Relaxed structures from a DFT study of one Fe atom on free-standing monolayer 1H-MoS2 with Nb in place of one Mo

They can include metastable forms and reference structures, such as a clean host or a free molecule. Learned potentials proposed many of the starting structures, and made any amorphous part.

A slab (FeMo26NbS54, net moment 1 μB), relaxed in r2SCAN+rVV10:
82
Lattice="14.2758 8.2421 0 -14.2758 8.2421 0 0 0 17" pbc="T T F"
S -3.174 1.837 6.391
S -0.002 1.846 6.414
S 3.175 1.837 6.383
S -7.936 4.582 6.365
S -4.757 4.578 6.369
S -1.587 4.575 6.385
S 1.585 4.579 6.381
S 4.756 4.58 6.364
S 7.933 4.581 6.362
S -9.51 7.327 6.371
S -6.337 7.324 6.357
S -3.166 7.327 6.366
S -0.001 7.321 6.375
S 3.165 7.33 6.364
S 6.335 7.327 6.356
S 9.508 7.33 6.372
S 12.665 7.311 6.412
S -7.929 10.077 6.362
S -4.756 10.073 6.361
S -1.58 10.075 6.379
S 1.579 10.077 6.38
S 4.754 10.077 6.363
S 7.928 10.079 6.366
S -3.166 12.818 6.385
S 0 12.826 6.411
S 3.162 12.82 6.388
S 1.605 15.554 6.412
Mo -4.769 2.753 7.934
Mo 4.768 2.754 7.929
Mo -9.512 5.494 7.931
Mo -6.345 5.497 7.919
Mo -3.177 5.503 7.929
Mo 0 5.496 7.939
Mo 3.175 5.505 7.925
Mo 6.343 5.497 7.916
Mo 9.509 5.493 7.929
Mo -7.914 8.243 7.917
Mo -4.756 8.241 7.917
Mo -1.586 8.24 7.93
Mo 1.585 8.241 7.93
Mo 4.754 8.243 7.917
Mo 7.911 8.243 7.919
Mo -11.064 8.263 7.942
Mo 11.061 8.259 7.948
Mo -6.343 10.99 7.917
Mo -3.18 10.978 7.93
Mo 3.177 10.981 7.933
Mo 6.341 10.991 7.92
Mo -1.614 2.761 7.962
Mo 1.617 2.762 7.953
Mo -0.001 10.984 7.95
Mo -1.596 13.707 7.969
Mo 1.592 13.711 7.973
Nb -0.003 16.476 7.987
S -7.925 4.578 9.48
S -4.768 4.589 9.483
S -1.602 4.605 9.498
S 1.603 4.604 9.494
S 4.766 4.589 9.479
S 7.922 4.576 9.477
S -9.475 7.329 9.484
S -6.336 7.326 9.475
S -3.178 7.333 9.483
S 0 7.329 9.489
S 3.176 7.332 9.481
S 6.333 7.325 9.474
S 9.469 7.325 9.485
S -11.074 10.088 9.5
S -7.918 10.075 9.476
S -4.768 10.065 9.478
S -1.595 10.063 9.493
S 1.592 10.063 9.494
S 4.765 10.066 9.481
S 7.916 10.074 9.48
S 11.074 10.086 9.505
S -3.204 12.789 9.497
S -0.002 12.8 9.52
S 3.2 12.793 9.5
S 0.008 1.935 9.592
S -12.542 7.282 9.596
S 12.532 7.267 9.596
Fe -0.003 16.461 10.644

A slab (FeMo26NbS54, net moment 1 μB), relaxed in r2SCAN+rVV10:
82
Lattice="14.2758 8.2421 0 -14.2758 8.2421 0 0 0 17" pbc="T T F"
S 3.173 1.834 6.323
S 0.011 1.865 6.302
S -7.928 4.577 6.313
S -4.762 4.58 6.315
S -1.588 4.604 6.318
S 1.592 4.594 6.319
S 4.755 4.582 6.318
S 7.923 4.575 6.314
S -9.509 7.323 6.312
S -6.345 7.323 6.312
S -3.176 7.337 6.313
S 0.003 7.335 6.318
S 3.174 7.331 6.317
S 6.343 7.325 6.316
S 9.505 7.317 6.319
S -7.935 10.072 6.313
S -4.766 10.073 6.311
S -1.589 10.074 6.315
S 1.588 10.077 6.313
S 4.763 10.071 6.312
S 7.93 10.071 6.318
S 11.094 10.064 6.327
S -3.183 12.809 6.315
S -0.003 12.818 6.318
S 3.181 12.811 6.31
S -1.626 15.541 6.297
S 1.622 15.543 6.294
Mo -1.591 2.765 7.84
Mo 4.761 2.749 7.873
Mo -4.769 2.755 7.88
Mo 1.604 2.774 7.884
Mo -9.512 5.491 7.869
Mo -6.346 5.495 7.874
Mo -3.187 5.513 7.875
Mo 0.012 5.511 7.881
Mo 3.175 5.506 7.879
Mo 6.342 5.494 7.873
Mo -11.086 8.239 7.873
Mo -7.928 8.239 7.87
Mo -4.764 8.245 7.87
Mo -1.588 8.246 7.873
Mo 4.761 8.244 7.873
Mo 7.924 8.238 7.876
Mo 11.085 8.223 7.884
Mo 1.59 8.251 7.873
Mo -6.351 10.986 7.87
Mo -3.182 10.982 7.871
Mo -0.001 10.988 7.871
Mo 3.18 10.986 7.869
Mo 6.344 10.988 7.871
Mo -4.769 13.726 7.874
Mo -1.6 13.716 7.876
Mo 1.598 13.717 7.87
Nb -0.001 16.463 7.874
S -4.765 4.587 9.431
S -1.597 4.614 9.431
S 1.596 4.598 9.439
S 4.761 4.58 9.431
S -9.507 7.321 9.428
S -6.347 7.328 9.428
S -3.181 7.344 9.43
S 0.005 7.346 9.432
S 3.176 7.338 9.432
S 6.34 7.324 9.432
S 9.497 7.309 9.434
S -11.09 10.071 9.428
S -7.931 10.07 9.428
S -4.767 10.073 9.428
S -1.589 10.076 9.428
S 1.589 10.08 9.428
S 4.761 10.074 9.429
S 7.92 10.072 9.43
S 11.088 10.067 9.431
S -6.353 12.813 9.43
S -3.185 12.805 9.432
S 0.002 12.815 9.425
S 3.182 12.811 9.427
S 6.343 12.82 9.428
S 1.627 15.535 9.447
S 0.021 1.849 9.452
S -1.621 15.535 9.454
Fe -1.6 2.792 10.706

A slab (FeMo26NbS54, net moment 1 μB), relaxed in r2SCAN+rVV10:
82
Lattice="14.2758 8.2421 0 -14.2758 8.2421 0 0 0 17" pbc="T T F"
S -7.94 4.583 6.44
S -4.763 4.579 6.429
S -1.59 4.577 6.436
S 1.587 4.577 6.436
S 4.76 4.579 6.429
S 7.937 4.583 6.44
S -6.339 7.328 6.428
S -3.172 7.326 6.427
S -0.002 7.324 6.431
S 3.169 7.326 6.427
S 6.335 7.327 6.428
S -7.926 10.075 6.435
S -4.752 10.08 6.439
S 4.749 10.08 6.439
S 7.922 10.075 6.435
S -0.001 1.847 6.46
S 3.173 1.831 6.455
S -9.506 7.324 6.451
S 9.503 7.324 6.45
S -1.589 10.074 6.45
S 1.586 10.074 6.45
S 11.1 10.073 6.455
S -3.158 12.829 6.485
S -0.002 12.827 6.533
S 3.155 12.829 6.485
S -1.615 15.544 6.509
S 1.612 15.544 6.509
Mo -4.771 2.755 7.994
Mo -1.6 2.768 8.013
Mo 1.597 2.768 8.013
Mo 4.768 2.755 7.994
Mo -9.506 5.495 8.015
Mo -6.343 5.497 7.988
Mo -3.177 5.5 7.986
Mo -0.002 5.497 7.991
Mo 3.174 5.5 7.986
Mo 6.34 5.497 7.988
Mo 9.503 5.495 8.015
Mo -7.912 8.243 7.994
Mo -4.755 8.241 7.987
Mo -1.591 8.232 7.992
Mo 1.588 8.232 7.992
Mo 4.752 8.241 7.987
Mo 7.909 8.243 7.994
Mo -11.051 8.258 8.026
Mo 11.047 8.258 8.026
Mo -0.002 10.944 8.024
Mo -6.344 10.99 7.994
Mo -3.179 10.981 8.015
Mo 3.176 10.981 8.015
Mo 6.341 10.99 7.994
Nb -0.002 0.017 8.074
Mo -1.605 13.716 8.081
Mo 1.602 13.716 8.081
S -4.763 4.587 9.545
S 4.76 4.587 9.545
S -6.33 7.325 9.547
S -3.177 7.321 9.546
S -0.002 7.319 9.548
S 3.174 7.321 9.546
S 6.327 7.325 9.547
S -7.923 10.077 9.549
S 7.92 10.077 9.549
S -3.2 1.864 9.563
S -0.002 1.913 9.608
S 3.197 1.865 9.563
S -7.915 4.575 9.555
S -1.595 4.602 9.553
S 1.592 4.602 9.553
S 7.912 4.575 9.555
S -9.464 7.33 9.57
S 9.461 7.33 9.569
S -1.604 10.033 9.567
S 1.601 10.033 9.567
S -4.77 10.062 9.555
S 4.767 10.062 9.555
S -3.215 12.795 9.593
S 3.212 12.795 9.593
S -12.562 7.371 9.671
S 12.558 7.371 9.67
S -0.002 12.692 9.652
Fe -0.002 14.639 10.573

A slab (FeMo26NbS54, net moment 1 μB), relaxed in r2SCAN+rVV10:
82
Lattice="14.2758 8.2421 0 -14.2758 8.2421 0 0 0 17" pbc="T T F"
S 3.187 1.841 6.439
S 0.008 1.877 6.435
S -7.923 4.58 6.431
S -4.747 4.565 6.445
S -1.583 4.58 6.443
S 1.6 4.598 6.43
S 4.775 4.591 6.443
S -12.647 7.311 6.435
S -9.495 7.33 6.43
S -6.331 7.321 6.43
S -3.165 7.325 6.436
S 0.004 7.334 6.431
S 3.174 7.342 6.43
S -7.913 10.083 6.443
S 1.579 10.092 6.445
S 4.761 10.082 6.436
S 3.175 12.824 6.443
S 7.958 4.595 6.494
S 6.346 7.33 6.455
S 9.522 7.321 6.542
S 12.652 7.305 6.524
S 11.112 10.043 6.501
S -4.755 10.074 6.455
S -1.582 10.08 6.456
S 7.938 10.075 6.456
S -3.175 12.829 6.542
S -0.023 12.845 6.501
Nb 0.049 0.029 8.029
Mo -4.758 2.751 8.022
Mo -1.582 2.773 8.021
Mo 1.611 2.78 7.996
Mo 4.77 2.755 7.996
Mo -9.503 5.498 7.99
Mo -6.336 5.493 7.99
Mo -3.165 5.5 7.997
Mo 0.01 5.506 7.99
Mo 3.179 5.513 7.99
Mo 6.341 5.501 8.02
Mo -11.064 8.248 7.996
Mo -7.912 8.24 7.99
Mo -4.754 8.231 7.996
Mo -1.578 8.237 7.997
Mo 1.588 8.251 7.99
Mo 4.75 8.253 7.996
Mo 7.893 8.265 8.03
Mo -3.172 10.946 8.03
Mo -6.341 10.984 8.02
Mo 0.003 10.99 8.022
Mo 3.18 10.994 7.997
Mo 6.344 11 7.997
Mo 1.61 13.729 8.021
Mo 9.505 5.489 8.096
Mo 11.093 8.25 8.099
Mo -1.585 13.725 8.099
S 3.189 1.842 9.548
S -7.925 4.588 9.549
S 1.602 4.605 9.549
S -9.487 7.327 9.549
S -6.338 7.316 9.549
S 0.011 7.328 9.549
S 3.166 7.338 9.549
S -3.164 1.877 9.598
S 0.035 1.913 9.59
S -4.754 4.593 9.558
S -1.576 4.608 9.56
S 4.747 4.582 9.557
S 7.892 4.557 9.599
S -12.602 7.317 9.59
S -3.166 7.322 9.553
S 6.301 7.337 9.572
S -4.772 10.032 9.572
S -1.567 10.037 9.574
S -7.934 10.063 9.557
S 1.6 10.071 9.558
S 4.757 10.083 9.553
S 7.909 10.109 9.574
S 0.043 12.807 9.598
S 3.202 12.816 9.56
S 9.395 7.391 9.674
S 12.787 7.383 9.686
S -3.178 12.684 9.674
Fe 11.088 6.402 10.57

A slab (FeMo26NbS54, net moment 1 μB), relaxed in r2SCAN+rVV10:
82
Lattice="14.2758 8.2421 0 -14.2758 8.2421 0 0 0 17" pbc="T T F"
S 3.142 1.815 6.945
S -0.01 1.885 6.923
S -3.177 2.036 6.859
S 7.753 4.477 6.858
S -7.908 4.577 6.934
S -4.768 4.645 6.935
S 1.568 4.594 6.933
S 4.693 4.555 6.936
S -1.58 4.653 6.935
S -9.514 7.304 6.933
S -6.352 7.34 6.933
S 0.009 7.348 6.934
S 3.179 7.314 6.933
S 6.333 7.312 6.943
S -3.173 7.359 6.939
S -7.985 10.03 6.936
S 1.638 10.033 6.935
S -4.778 10.072 6.943
S -1.577 10.074 6.944
S 4.786 10.058 6.939
S 7.935 10.083 6.944
S 0.174 12.716 6.858
S 3.239 12.79 6.935
S 1.627 15.534 6.923
S 9.51 7.325 6.999
S 12.654 7.307 6.976
S -3.178 12.816 6.999
Nb 0.042 0.025 8.502
Mo 4.718 2.724 8.497
Mo -4.764 2.829 8.499
Mo -1.601 2.84 8.499
Mo 1.571 2.775 8.498
Mo 9.171 5.295 8.503
Mo -9.482 5.48 8.497
Mo -6.348 5.524 8.497
Mo -3.174 5.545 8.497
Mo 0.004 5.534 8.497
Mo 3.142 5.493 8.496
Mo 6.272 5.452 8.498
Fe 11.108 6.414 8.541
Mo -11.088 8.217 8.497
Mo -7.948 8.218 8.496
Mo 1.61 8.226 8.497
Mo 4.76 8.225 8.498
Mo -4.774 8.253 8.497
Mo -1.575 8.256 8.498
Mo 7.894 8.256 8.502
Mo 11.09 8.645 8.505
Mo -6.419 10.949 8.498
Mo 0.068 10.946 8.499
Mo -3.18 10.952 8.502
Mo 3.215 10.964 8.497
Mo 6.362 10.994 8.498
Mo -1.245 13.525 8.504
Mo 1.658 13.678 8.499
S 3.143 1.815 10.049
S 9.501 7.328 10.024
S 12.663 7.311 10.048
S -3.18 12.807 10.024
S -0.008 1.889 10.076
S -3.177 2.043 10.142
S 7.748 4.474 10.141
S -7.908 4.578 10.059
S -4.769 4.647 10.059
S 1.568 4.595 10.061
S 4.691 4.554 10.058
S -1.579 4.656 10.06
S -9.513 7.304 10.061
S -6.353 7.339 10.06
S 0.01 7.347 10.06
S 3.179 7.314 10.06
S 6.329 7.311 10.055
S -3.174 7.358 10.056
S -7.987 10.029 10.058
S 1.64 10.031 10.059
S -4.781 10.069 10.055
S -1.574 10.07 10.054
S 4.785 10.058 10.056
S 7.933 10.087 10.054
S 0.18 12.712 10.142
S 3.242 12.79 10.059
S 1.632 15.533 10.076

A slab (FeMo26NbS54, net moment 1 μB), relaxed in r2SCAN+rVV10:
82
Lattice="14.2758 8.2421 0 -14.2758 8.2421 0 0 0 17" pbc="T T F"
Fe -1.617 13.707 6.293
S -12.643 7.318 7.547
S 12.665 7.339 7.549
S -3.176 1.849 7.572
S 3.177 1.841 7.577
S 0.009 1.888 7.553
S -7.92 4.58 7.571
S -4.755 4.585 7.573
S -1.587 4.595 7.572
S 1.591 4.597 7.573
S 4.752 4.583 7.574
S 7.912 4.578 7.569
S -9.496 7.328 7.57
S -6.339 7.324 7.573
S -3.172 7.328 7.572
S 0.002 7.33 7.572
S 3.172 7.333 7.572
S 6.333 7.328 7.569
S 9.495 7.33 7.561
S -7.931 10.075 7.573
S -4.769 10.062 7.571
S -1.589 10.069 7.569
S 1.593 10.07 7.57
S 4.763 10.076 7.569
S 7.929 10.079 7.569
S -3.198 12.799 7.57
S 0.013 12.817 7.57
S 3.197 12.818 7.567
Nb 0.019 0.014 9.127
Mo -4.761 2.753 9.127
Mo -1.592 2.769 9.127
Mo 1.598 2.772 9.131
Mo 4.761 2.752 9.131
Mo -9.502 5.495 9.127
Mo -6.338 5.496 9.131
Mo -3.171 5.504 9.131
Mo 0.001 5.506 9.131
Mo 3.172 5.508 9.132
Mo 6.336 5.498 9.128
Mo 9.497 5.501 9.119
Mo -11.078 8.245 9.125
Mo -7.919 8.242 9.13
Mo -4.758 8.24 9.131
Mo -1.586 8.246 9.127
Mo 1.588 8.247 9.129
Mo 4.756 8.248 9.128
Mo 7.92 8.243 9.122
Mo 11.071 8.248 9.115
Mo -6.347 10.99 9.128
Mo -3.18 10.972 9.125
Mo -0.001 10.981 9.12
Mo 3.179 10.991 9.125
Mo 6.347 10.992 9.127
Mo 1.612 13.735 9.118
Mo -1.599 13.729 9.161
S -3.175 1.835 10.677
S 3.177 1.835 10.683
S 0.004 1.879 10.707
S -7.923 4.579 10.687
S -4.755 4.58 10.687
S -1.587 4.591 10.688
S 1.59 4.596 10.691
S 4.756 4.584 10.688
S 7.922 4.582 10.683
S -12.645 7.31 10.704
S -9.501 7.327 10.686
S -6.339 7.324 10.69
S -3.169 7.331 10.688
S 0 7.335 10.687
S 3.172 7.336 10.689
S 6.339 7.33 10.684
S 9.502 7.329 10.682
S 12.655 7.324 10.699
S -7.929 10.076 10.686
S -4.765 10.07 10.688
S -1.585 10.075 10.686
S 1.589 10.079 10.682
S 4.761 10.078 10.685
S 7.93 10.073 10.682
S -3.194 12.811 10.683
S 0.013 12.822 10.674
S 3.187 12.819 10.682

A slab (FeMo26NbS54, net moment 1 μB), relaxed in r2SCAN+rVV10:
82
Lattice="14.2758 8.2421 0 -14.2758 8.2421 0 0 0 17" pbc="T T F"
S -0.001 2.081 6.83
S -3.167 1.848 6.947
S 3.165 1.848 6.947
S -7.867 4.552 6.938
S -4.74 4.581 6.939
S 4.738 4.581 6.939
S 7.865 4.552 6.938
S -1.602 4.662 6.936
S 1.6 4.662 6.936
S -9.504 7.311 6.945
S -6.353 7.305 6.937
S -3.187 7.348 6.936
S 3.184 7.348 6.936
S 6.351 7.305 6.937
S 9.502 7.311 6.945
S -0.001 7.364 6.942
S -4.82 10.028 6.936
S 4.817 10.028 6.936
S -7.959 10.056 6.942
S -1.607 10.074 6.946
S 1.605 10.074 6.946
S 7.957 10.056 6.942
S -3.358 12.71 6.858
S 3.355 12.71 6.858
S -0.001 12.808 6.985
S -1.617 15.534 6.979
S 1.615 15.534 6.979
Nb -0.001 0.415 8.5
Mo -4.744 2.752 8.5
Mo 4.741 2.752 8.5
Mo -1.606 2.852 8.5
Mo 1.603 2.852 8.5
Mo -6.316 5.482 8.5
Mo -3.18 5.536 8.5
Mo -0.001 5.548 8.5
Mo 3.178 5.536 8.5
Mo 6.314 5.482 8.5
Mo -7.931 8.22 8.5
Mo -4.787 8.222 8.5
Mo 4.785 8.222 8.5
Mo 7.929 8.22 8.5
Mo -11.065 8.258 8.5
Mo -1.604 8.257 8.5
Mo 1.602 8.257 8.5
Mo 11.063 8.257 8.5
Mo -3.257 10.945 8.5
Mo 3.255 10.945 8.5
Mo -6.388 10.964 8.5
Mo -0.001 10.957 8.5
Mo 6.386 10.964 8.5
Mo -1.928 13.518 8.5
Mo 1.926 13.518 8.5
Mo -4.832 13.692 8.5
Mo 4.83 13.692 8.5
Fe -0.001 14.655 8.502
S -0.001 12.807 10.015
S -1.618 15.534 10.022
S 1.616 15.534 10.022
S -3.167 1.848 10.052
S 3.165 1.848 10.052
S -7.867 4.552 10.062
S -4.74 4.581 10.061
S 4.738 4.581 10.061
S 7.865 4.552 10.062
S -1.602 4.662 10.064
S 1.6 4.662 10.064
S -9.504 7.311 10.055
S -6.353 7.305 10.063
S -3.187 7.348 10.063
S 3.185 7.348 10.063
S 6.351 7.305 10.063
S 9.502 7.311 10.055
S -0.001 7.364 10.057
S -4.82 10.028 10.064
S 4.818 10.028 10.064
S -7.959 10.056 10.058
S -1.607 10.074 10.054
S 1.605 10.074 10.054
S 7.957 10.056 10.058
S -3.358 12.71 10.142
S 3.356 12.71 10.142
S -0.001 2.082 10.17

A slab (FeMo26NbS54, net moment 1 μB), relaxed in r2SCAN+rVV10:
82
Lattice="14.2758 8.2421 0 -14.2758 8.2421 0 0 0 17" pbc="T T F"
S -3.159 1.837 6.326
S 0.013 1.875 6.296
S -7.917 4.57 6.312
S -4.747 4.573 6.317
S -1.575 4.587 6.318
S 1.599 4.59 6.313
S 4.766 4.576 6.313
S -12.641 7.302 6.293
S -9.495 7.318 6.309
S -6.332 7.317 6.311
S -3.164 7.321 6.313
S 0.008 7.33 6.312
S 3.179 7.329 6.309
S 6.344 7.318 6.312
S 9.504 7.307 6.317
S -11.094 10.073 6.318
S -7.924 10.065 6.313
S -4.754 10.062 6.315
S -1.583 10.069 6.316
S 1.595 10.073 6.312
S 4.771 10.07 6.311
S 7.94 10.069 6.314
S -6.343 12.807 6.317
S -3.174 12.8 6.317
S 0.007 12.812 6.322
S 3.189 12.81 6.312
S -1.6 15.534 6.302
Mo 11.096 8.23 7.84
Mo -1.57 2.766 7.883
Mo 1.606 2.766 7.875
Mo -9.501 5.486 7.868
Mo -6.334 5.489 7.87
Mo -3.163 5.496 7.874
Mo 0.013 5.504 7.872
Mo 3.183 5.502 7.869
Mo 6.349 5.488 7.872
Nb -14.249 8.248 7.873
Mo -11.071 8.236 7.869
Mo -7.915 8.232 7.868
Mo -4.75 8.232 7.871
Mo -1.579 8.239 7.871
Mo 1.595 8.244 7.868
Mo 4.763 8.24 7.868
Mo 7.918 8.238 7.874
Mo -9.507 10.986 7.87
Mo -6.342 10.975 7.872
Mo -3.173 10.974 7.878
Mo 0.008 10.98 7.872
Mo 3.187 10.982 7.868
Mo 6.355 10.983 7.872
Mo 9.516 10.987 7.88
Mo -4.758 13.711 7.881
Mo -1.592 13.699 7.883
Mo 1.607 13.717 7.872
S -3.164 1.839 9.431
S -7.92 4.574 9.427
S -4.753 4.582 9.43
S -1.572 4.598 9.433
S 1.603 4.594 9.43
S 4.763 4.575 9.427
S -12.632 7.301 9.447
S -9.494 7.317 9.426
S -6.335 7.318 9.428
S -3.164 7.324 9.43
S 0.011 7.333 9.428
S 3.178 7.33 9.426
S 6.335 7.319 9.429
S 9.491 7.31 9.43
S -11.089 10.07 9.423
S -7.927 10.062 9.427
S -4.759 10.057 9.431
S -1.579 10.064 9.43
S 1.598 10.071 9.426
S 4.767 10.069 9.426
S 7.932 10.068 9.431
S -6.351 12.8 9.432
S -3.176 12.794 9.439
S 0.018 12.804 9.427
S 3.192 12.809 9.427
S -1.581 15.534 9.45
S 0.021 1.873 9.453
Fe 11.072 8.224 10.707
